Relaxed crystal structures

W3B2 (Fddd), relaxed in r2SCAN:
{"group": "Fddd", "origin": 1, "cell": {"a": 4.349, "b": 13.059, "c": 16.787}, "sites": [["W", "16g", 0, 0, 0.3003], ["W", "32h", 0.0001, 0.3339, 0.3019], ["B", "32h", 0.0043, 0.3349, 0.1559]]}

Nb3W5 (R3m), relaxed in r2SCAN:
{"group": "R3m", "cell": {"a": 4.536, "c": 22.248}, "sites": [["Nb", "3a", 0, 0, 0], ["W", "3a", 0, 0, 0.1262], ["W", "3a", 0, 0, 0.2497], ["Nb", "3a", 0, 0, 0.3757], ["Nb", "3a", 0, 0, 0.5015], ["W", "3a", 0, 0, 0.6253], ["W", "3a", 0, 0, 0.7519], ["W", "3a", 0, 0, 0.8758]]}

Nb2W5 (R-3m), relaxed in r2SCAN:
{"group": "R-3m", "cell": {"a": 4.524, "c": 19.447}, "sites": [["Nb", "6c", 0, 0, 0.2856], ["W", "3a", 0, 0, 0], ["W", "6c", 0, 0, 0.1417], ["W", "6c", 0, 0, 0.4309]]}
